Relaxed structures from a DFT study of the etch step (*N)2(*NH)Si(NH2) + HCl(g) → (*N)2(*NH)SiCl + NH3(g) (HCl replacing NH2) on amorphous Si3N4 with 4.3 NH2 and 4.3 NH per nm²

They can include metastable forms, forms that only their symmetry keeps from distorting, and reference structures, such as a clean host or a free molecule. Many lattices were held, and may come from another functional. Learned potentials proposed many of the starting structures, and made any amorphous part.

A slab (1 Cl, 29 H, 46 N and 31 Si atoms), relaxed in r2SCAN+rVV10 with the first 39 atoms held:
107
Lattice="10.7284 0 0 0.5929 10.8538 0 0 0 25" pbc="T T F"
H 2.188 4.547 6
H 5.754 2.33 6.18
H 10.494 4.261 6.169
H 3.997 7.335 6.398
H 6.981 8.052 6.418
H 3.483 2.948 6.589
H 6.258 10.457 6.727
H 5.228 4.859 6.786
Si 1.007 4.577 6.898
H 1.956 8.568 7.009
H 10.335 1.802 7.179
N 3.734 6.919 7.282
Si 5.192 1.868 7.478
N 3.711 2.662 7.536
N 8.811 6.255 7.483
H 2.967 10.382 7.474
N 5.474 0.144 7.553
H 8.732 0.884 7.606
H 11.187 8.916 7.608
N 0.959 6.191 7.706
Si 7.428 7.49 7.714
N 8.138 0.096 7.828
Si 4.791 5.75 7.882
Si 2.231 7.385 7.867
N 10.335 8.554 8.019
N 1.193 3.546 8.275
Si 10.277 6.88 8.401
N 3.258 10.443 8.433
Si 10.619 2.415 8.501
N 6.178 6.616 8.522
Si 6.697 0.455 8.707
N 6.376 2.136 8.839
Si 2.889 3.427 8.774
Si 9.291 9.658 8.783
Si 8.696 4.95 8.914
N 7.897 8.588 8.904
N 9.094 3.269 8.985
N 3.942 4.813 9.137
N 2.371 7.853 9.543
Si 2.264 0.797 9.614
N 0.544 1.143 9.562
Si 3.486 9.261 9.635
Si 7.491 3.041 9.819
N 9.802 5.957 9.792
N 7.266 4.744 9.876
N 3.082 2.27 9.998
N 4.981 8.635 10.023
Si 6.642 8.912 10.048
Si 6.426 6.208 10.221
N 7.109 10.532 10.342
N 9.652 10.524 10.304
Si 3.907 5.109 10.816
N 3.421 10.564 10.803
Si 10.533 0.258 10.895
Si 1.952 7.075 11.111
N 7.046 7.586 11.098
N 5.007 6.286 11.247
N 2.282 5.345 11.266
N 7.754 2.483 11.448
Si 10.01 5.747 11.461
Si 8.444 10.314 11.503
Si 3.632 2.459 11.623
N 4.628 3.811 11.648
Si 4.705 7.947 11.641
N 0.964 9.667 11.602
N 11.098 7.046 11.779
N 10.502 4.12 11.879
N 4.732 1.272 12.184
N 3.031 7.992 12.153
N 10.477 1.349 12.266
Si 9.425 2.758 12.289
Si 4.367 10.702 12.26
Si 6.44 1.687 12.421
Si 1.458 4.273 12.413
Si 10.627 8.576 12.433
N 8.955 8.853 12.351
N 8.658 5.992 12.49
N 2.212 2.699 12.581
H 4.875 4.192 12.553
Si 7.9 7.514 12.578
N 5.277 9.288 12.598
Si 2.136 9.368 12.848
N 7.419 0.389 12.869
Si 1.265 1.396 13.236
H 8.701 5.442 13.34
N 2.937 10.835 13.302
H 5.547 9.211 13.575
H 7.775 10.712 13.713
N 0.845 8.838 13.876
N 6.235 2.564 14.028
N 8.944 3.05 13.951
N 1.644 4.993 13.959
H 5.4 3.134 14.126
H 1.427 5.973 14.074
N 7.148 7.591 14.098
H 7.098 3.099 14.249
H 8.814 2.153 14.417
H 9.716 3.486 14.451
H 6.695 6.808 14.541
H 6.113 1.74 14.712
H 0.901 8.258 14.7
H 7.089 8.436 14.659
N 0.804 1.84 14.838
H 1.399 4.449 14.776
H 0.089 1.241 15.24
H 1.599 1.807 15.471
Cl 6.392 10.773 15.498

A slab (1 Cl, 29 H, 46 N and 31 Si atoms), relaxed in r2SCAN+rVV10 with the first 39 atoms held:
107
Lattice="10.7284 0 0 0.5929 10.8538 0 0 0 25" pbc="T T F"
H 2.188 4.547 6
H 5.754 2.33 6.18
H 10.494 4.261 6.169
H 3.997 7.335 6.398
H 6.981 8.052 6.418
H 3.483 2.948 6.589
H 6.258 10.457 6.727
H 5.228 4.859 6.786
Si 1.007 4.577 6.898
H 1.956 8.568 7.009
H 10.335 1.802 7.179
N 3.734 6.919 7.282
Si 5.192 1.868 7.478
N 3.711 2.662 7.536
N 8.811 6.255 7.483
H 2.967 10.382 7.474
N 5.474 0.144 7.553
H 8.732 0.884 7.606
H 11.187 8.916 7.608
N 0.959 6.191 7.706
Si 7.428 7.49 7.714
N 8.138 0.096 7.828
Si 4.791 5.75 7.882
Si 2.231 7.385 7.867
N 10.335 8.554 8.019
N 1.193 3.546 8.275
Si 10.277 6.88 8.401
N 3.258 10.443 8.433
Si 10.619 2.415 8.501
N 6.178 6.616 8.522
Si 6.697 0.455 8.707
N 6.376 2.136 8.839
Si 2.889 3.427 8.774
Si 9.291 9.658 8.783
Si 8.696 4.95 8.914
N 7.897 8.588 8.904
N 9.094 3.269 8.985
N 3.942 4.813 9.137
N 2.371 7.853 9.543
Si 2.263 0.795 9.616
N 0.542 1.144 9.564
Si 3.485 9.258 9.63
Si 7.487 3.036 9.837
N 9.797 5.968 9.785
N 7.275 4.745 9.893
N 3.081 2.265 9.997
N 4.98 8.629 9.997
Si 6.636 8.919 10.039
Si 6.422 6.205 10.218
N 7.108 10.532 10.345
N 9.645 10.533 10.31
Si 3.923 5.093 10.82
N 3.419 10.556 10.807
Si 10.523 0.278 10.899
Si 1.973 7.067 11.101
N 7.017 7.599 11.114
N 5.007 6.283 11.231
N 2.301 5.343 11.267
Si 10.038 5.75 11.446
N 7.749 2.468 11.473
Si 8.435 10.32 11.507
Si 3.647 2.453 11.621
N 4.639 3.798 11.638
Si 4.716 7.941 11.62
N 0.962 9.691 11.607
N 10.534 4.11 11.786
N 0.393 7.051 11.755
N 3.039 8 12.134
N 4.742 1.256 12.179
N 10.466 1.367 12.27
Si 9.43 2.795 12.289
Si 4.371 10.698 12.257
Si 1.455 4.255 12.371
Si 10.645 8.572 12.415
N 8.972 8.852 12.35
Si 6.432 1.716 12.492
N 8.743 6.034 12.52
N 2.221 2.695 12.578
H 4.939 4.112 12.557
Si 7.916 7.507 12.558
N 5.25 9.278 12.602
Si 2.144 9.372 12.83
N 7.375 0.366 12.898
Si 1.26 1.4 13.229
H 8.567 5.294 13.201
N 2.941 10.839 13.312
H 5.847 9.144 13.416
H 7.863 10.661 13.734
N 9.039 3.324 13.874
N 1.559 4.965 13.95
N 0.866 8.808 13.87
N 7.036 7.675 14.029
H 1.028 5.818 14.086
H 6.231 7.061 14.201
Cl 6.084 2.813 14.264
H 3.537 5.961 14.335
H 8.347 2.841 14.429
H 9.875 3.476 14.43
H 0.981 8.127 14.608
H 1.377 4.316 14.708
N 4.324 6.469 14.747
N 0.763 1.818 14.831
H 4.017 7.434 14.831
H 7.623 7.689 14.855
H 10.632 1.364 15.119
H 1.472 1.621 15.529
H 4.429 6.111 15.692

A slab (1 Cl, 29 H, 46 N and 31 Si atoms), relaxed in r2SCAN+rVV10 with the first 39 atoms held:
107
Lattice="10.7284 0 0 0.5929 10.8538 0 0 0 25" pbc="T T F"
H 2.188 4.547 6
H 5.754 2.33 6.18
H 10.494 4.261 6.169
H 3.997 7.335 6.398
H 6.981 8.052 6.418
H 3.483 2.948 6.589
H 6.258 10.457 6.727
H 5.228 4.859 6.786
Si 1.007 4.577 6.898
H 1.956 8.568 7.009
H 10.335 1.802 7.179
N 3.734 6.919 7.282
Si 5.192 1.868 7.478
N 3.711 2.662 7.536
N 8.811 6.255 7.483
H 2.967 10.382 7.474
N 5.474 0.144 7.553
H 8.732 0.884 7.606
H 11.187 8.916 7.608
N 0.959 6.191 7.706
Si 7.428 7.49 7.714
N 8.138 0.096 7.828
Si 4.791 5.75 7.882
Si 2.231 7.385 7.867
N 10.335 8.554 8.019
N 1.193 3.546 8.275
Si 10.277 6.88 8.401
N 3.258 10.443 8.433
Si 10.619 2.415 8.501
N 6.178 6.616 8.522
Si 6.697 0.455 8.707
N 6.376 2.136 8.839
Si 2.889 3.427 8.774
Si 9.291 9.658 8.783
Si 8.696 4.95 8.914
N 7.897 8.588 8.904
N 9.094 3.269 8.985
N 3.942 4.813 9.137
N 2.371 7.853 9.543
Si 2.262 0.795 9.618
N 0.542 1.144 9.57
Si 3.485 9.259 9.631
Si 7.492 3.04 9.821
N 9.799 5.963 9.787
N 7.269 4.745 9.879
N 3.082 2.268 10.001
N 4.979 8.621 9.996
Si 6.634 8.92 10.041
Si 6.427 6.207 10.219
N 7.106 10.537 10.347
N 9.65 10.511 10.306
Si 3.914 5.097 10.819
N 3.429 10.56 10.804
Si 10.522 0.261 10.901
Si 1.965 7.066 11.105
N 7.027 7.599 11.112
N 5.013 6.277 11.247
N 2.292 5.337 11.266
N 7.749 2.482 11.446
Si 10.028 5.744 11.449
Si 8.44 10.288 11.508
Si 3.619 2.452 11.633
Si 4.71 7.942 11.622
N 0.974 9.677 11.609
N 4.622 3.8 11.661
N 10.52 4.116 11.829
N 0.385 7.04 11.766
N 3.039 7.992 12.139
N 4.724 1.274 12.219
N 10.447 1.352 12.269
Si 9.425 2.782 12.286
N 8.986 8.836 12.346
Si 4.362 10.698 12.265
Si 6.442 1.678 12.419
Si 1.456 4.262 12.404
Si 10.654 8.566 12.427
N 8.686 5.999 12.485
N 2.197 2.683 12.587
H 4.859 4.165 12.577
Si 7.927 7.511 12.56
N 5.251 9.282 12.589
N 7.318 0.309 12.853
Si 2.147 9.365 12.851
Si 1.233 1.387 13.255
H 8.628 5.356 13.267
N 2.938 10.838 13.315
H 5.815 9.156 13.422
H 7.614 0.113 13.813
N 8.965 3.228 13.901
N 0.865 8.812 13.872
N 6.309 2.627 13.994
H 6.963 3.423 14.017
N 1.62 4.97 13.957
H 1.368 5.939 14.092
N 7.121 7.692 14.064
H 5.36 2.891 14.242
H 9.758 3.672 14.357
H 8.711 2.451 14.526
H 6.617 6.939 14.509
H 0.923 8.233 14.696
N 0.722 1.792 14.84
H 6.697 1.977 14.783
H 1.402 4.4 14.764
H 7.544 8.302 14.752
H 10.571 1.387 15.149
H 1.416 1.627 15.559
Cl 7.791 0.876 15.907

A slab (1 Cl, 26 H, 45 N and 31 Si atoms), relaxed in r2SCAN+rVV10 with the first 39 atoms held:
103
Lattice="10.7284 0 0 0.5929 10.8538 0 0 0 25" pbc="T T F"
H 2.188 4.547 6
H 5.754 2.33 6.18
H 10.494 4.261 6.169
H 3.997 7.335 6.398
H 6.981 8.052 6.418
H 3.483 2.948 6.589
H 6.258 10.457 6.727
H 5.228 4.859 6.786
Si 1.007 4.577 6.898
H 1.956 8.568 7.009
H 10.335 1.802 7.179
N 3.734 6.919 7.282
Si 5.192 1.868 7.478
N 3.711 2.662 7.536
N 8.811 6.255 7.483
H 2.967 10.382 7.474
N 5.474 0.144 7.553
H 8.732 0.884 7.606
H 11.187 8.916 7.608
N 0.959 6.191 7.706
Si 7.428 7.49 7.714
N 8.138 0.096 7.828
Si 4.791 5.75 7.882
Si 2.231 7.385 7.867
N 10.335 8.554 8.019
N 1.193 3.546 8.275
Si 10.277 6.88 8.401
N 3.258 10.443 8.433
Si 10.619 2.415 8.501
N 6.178 6.616 8.522
Si 6.697 0.455 8.707
N 6.376 2.136 8.839
Si 2.889 3.427 8.774
Si 9.291 9.658 8.783
Si 8.696 4.95 8.914
N 7.897 8.588 8.904
N 9.094 3.269 8.985
N 3.942 4.813 9.137
N 2.371 7.853 9.543
Si 2.258 0.793 9.616
N 0.537 1.14 9.566
Si 3.484 9.259 9.628
Si 7.489 3.036 9.835
N 9.801 5.964 9.784
N 7.272 4.742 9.889
N 3.079 2.261 9.993
N 4.98 8.627 9.998
Si 6.639 8.915 10.041
Si 6.426 6.203 10.217
N 7.106 10.529 10.346
N 9.643 10.521 10.317
Si 3.92 5.098 10.822
N 3.416 10.554 10.805
Si 10.52 0.273 10.905
Si 1.965 7.068 11.101
N 7.041 7.588 11.098
N 5.013 6.285 11.246
N 2.296 5.346 11.26
Si 10.042 5.741 11.444
N 7.751 2.47 11.47
Si 8.429 10.32 11.513
Si 3.641 2.45 11.616
N 4.633 3.797 11.632
Si 4.697 7.945 11.615
N 0.96 9.687 11.617
N 10.543 4.107 11.792
N 11.111 7.055 11.755
N 3.032 7.997 12.14
N 4.74 1.256 12.173
N 10.464 1.362 12.275
Si 9.435 2.795 12.293
Si 4.37 10.698 12.253
Si 1.466 4.259 12.385
Si 10.639 8.572 12.426
N 8.96 8.855 12.38
Si 6.429 1.722 12.485
N 8.732 6.012 12.505
Si 7.923 7.492 12.545
N 2.218 2.688 12.571
H 4.919 4.096 12.56
N 5.265 9.278 12.583
Si 2.142 9.368 12.843
N 7.373 0.375 12.899
Si 1.262 1.399 13.23
H 8.601 5.291 13.216
N 2.945 10.834 13.313
H 5.746 9.107 13.461
H 7.859 10.678 13.739
N 9.039 3.326 13.878
N 1.604 4.967 13.943
N 0.861 8.808 13.878
N 7.028 7.618 14.029
H 1.263 5.908 14.078
Cl 6.076 2.824 14.255
H 6.426 6.833 14.255
H 8.357 2.83 14.432
H 9.88 3.471 14.429
H 0.966 8.147 14.635
H 1.412 4.377 14.741
N 0.774 1.828 14.83
H 7.609 7.809 14.837
H 10.671 1.345 15.15
H 1.508 1.685 15.516

A slab (1 Cl, 26 H, 45 N and 31 Si atoms), relaxed in r2SCAN+rVV10 with the first 39 atoms held:
103
Lattice="10.7284 0 0 0.5929 10.8538 0 0 0 25" pbc="T T F"
H 2.188 4.547 6
H 5.754 2.33 6.18
H 10.494 4.261 6.169
H 3.997 7.335 6.398
H 6.981 8.052 6.418
H 3.483 2.948 6.589
H 6.258 10.457 6.727
H 5.228 4.859 6.786
Si 1.007 4.577 6.898
H 1.956 8.568 7.009
H 10.335 1.802 7.179
N 3.734 6.919 7.282
Si 5.192 1.868 7.478
N 3.711 2.662 7.536
N 8.811 6.255 7.483
H 2.967 10.382 7.474
N 5.474 0.144 7.553
H 8.732 0.884 7.606
H 11.187 8.916 7.608
N 0.959 6.191 7.706
Si 7.428 7.49 7.714
N 8.138 0.096 7.828
Si 4.791 5.75 7.882
Si 2.231 7.385 7.867
N 10.335 8.554 8.019
N 1.193 3.546 8.275
Si 10.277 6.88 8.401
N 3.258 10.443 8.433
Si 10.619 2.415 8.501
N 6.178 6.616 8.522
Si 6.697 0.455 8.707
N 6.376 2.136 8.839
Si 2.889 3.427 8.774
Si 9.291 9.658 8.783
Si 8.696 4.95 8.914
N 7.897 8.588 8.904
N 9.094 3.269 8.985
N 3.942 4.813 9.137
N 2.371 7.853 9.543
Si 2.258 0.794 9.616
N 0.538 1.14 9.566
Si 3.484 9.259 9.628
Si 7.489 3.035 9.835
N 9.801 5.964 9.784
N 7.272 4.742 9.889
N 3.079 2.262 9.993
N 4.98 8.628 9.998
Si 6.639 8.916 10.041
Si 6.426 6.203 10.217
N 7.106 10.53 10.346
N 9.643 10.523 10.317
Si 3.92 5.097 10.822
N 3.416 10.555 10.805
Si 10.52 0.274 10.905
Si 1.965 7.068 11.101
N 7.04 7.589 11.099
N 5.012 6.284 11.246
N 2.296 5.346 11.261
Si 10.043 5.742 11.445
N 7.75 2.469 11.471
Si 8.429 10.321 11.513
Si 3.641 2.45 11.617
N 4.632 3.797 11.634
Si 4.699 7.945 11.615
N 0.96 9.688 11.617
N 10.542 4.108 11.794
N 11.112 7.056 11.754
N 3.033 7.997 12.14
N 4.74 1.256 12.174
N 10.463 1.363 12.275
Si 9.434 2.795 12.293
Si 4.37 10.698 12.253
Si 1.466 4.259 12.386
Si 10.639 8.572 12.425
N 8.96 8.856 12.378
Si 6.428 1.723 12.486
N 8.733 6.015 12.506
Si 7.923 7.494 12.544
N 2.217 2.687 12.572
H 4.917 4.097 12.561
N 5.265 9.278 12.583
Si 2.142 9.368 12.842
N 7.372 0.376 12.9
Si 1.261 1.398 13.231
H 8.598 5.291 13.215
N 2.944 10.834 13.313
H 5.751 9.112 13.46
H 7.851 10.674 13.737
N 9.038 3.327 13.877
N 1.607 4.969 13.944
N 0.86 8.809 13.878
N 7.029 7.623 14.029
H 1.27 5.911 14.077
H 6.411 6.847 14.246
Cl 6.075 2.825 14.256
H 8.356 2.832 14.434
H 9.877 3.481 14.428
H 0.965 8.146 14.632
H 1.415 4.381 14.744
N 0.77 1.821 14.831
H 7.616 7.787 14.839
H 10.656 1.349 15.139
H 1.494 1.667 15.524
